Relaxed crystal structures

BaTi6S8 (P-6), relaxed in r2SCAN:
{"group": "P-6", "cell": {"a": 9.346, "c": 3.54}, "sites": [["Ba", "1a", 0, 0, 0], ["Ti", "3j", 0.4858, 0.1338, 0], ["Ti", "3k", 0.1314, 0.6363, 0.5], ["S", "1c", "1/3", "2/3", 0], ["S", "1f", "2/3", "1/3", 0.5], ["S", "3j", 0.3574, 0.3118, 0], ["S", "3k", 0.0454, 0.3399, 0.5]]}

BaHf6S8 (P-6), relaxed in r2SCAN:
{"group": "P-6", "cell": {"a": 9.828, "c": 3.564}, "sites": [["Ba", "1a", 0, 0, 0], ["Hf", "3j", 0.4863, 0.1286, 0], ["Hf", "3k", 0.1274, 0.6361, 0.5], ["S", "1c", "1/3", "2/3", 0], ["S", "1f", "2/3", "1/3", 0.5], ["S", "3j", 0.3518, 0.2994, 0], ["S", "3k", 0.0513, 0.3411, 0.5]]}

InTi6S8 (P-6), relaxed in r2SCAN:
{"group": "P-6", "cell": {"a": 9.503, "c": 3.402}, "sites": [["In", "1a", 0, 0, 0], ["Ti", "3j", 0.4886, 0.1347, 0], ["Ti", "3k", 0.135, 0.6463, 0.5], ["S", "1c", "1/3", "2/3", 0], ["S", "1f", "2/3", "1/3", 0.5], ["S", "3j", 0.3569, 0.3084, 0], ["S", "3k", 0.0486, 0.357, 0.5]]}

BiTi6S8 (P-6), relaxed in r2SCAN:
{"group": "P-6", "cell": {"a": 9.581, "c": 3.375}, "sites": [["Bi", "1a", 0, 0, 0], ["Ti", "3j", 0.4871, 0.1343, 0], ["Ti", "3k", 0.1352, 0.6463, 0.5], ["S", "1c", "1/3", "2/3", 0], ["S", "1f", "2/3", "1/3", 0.5], ["S", "3j", 0.358, 0.3102, 0], ["S", "3k", 0.0501, 0.3603, 0.5]]}

InNb6S8 (P-6), relaxed in r2SCAN:
{"group": "P-6", "cell": {"a": 9.719, "c": 3.365}, "sites": [["In", "1a", 0, 0, 0], ["Nb", "3j", 0.4855, 0.1094, 0], ["Nb", "3k", 0.1093, 0.6233, 0.5], ["S", "1c", "1/3", "2/3", 0], ["S", "1f", "2/3", "1/3", 0.5], ["S", "3j", 0.3459, 0.2874, 0], ["S", "3k", 0.059, 0.3459, 0.5]]}
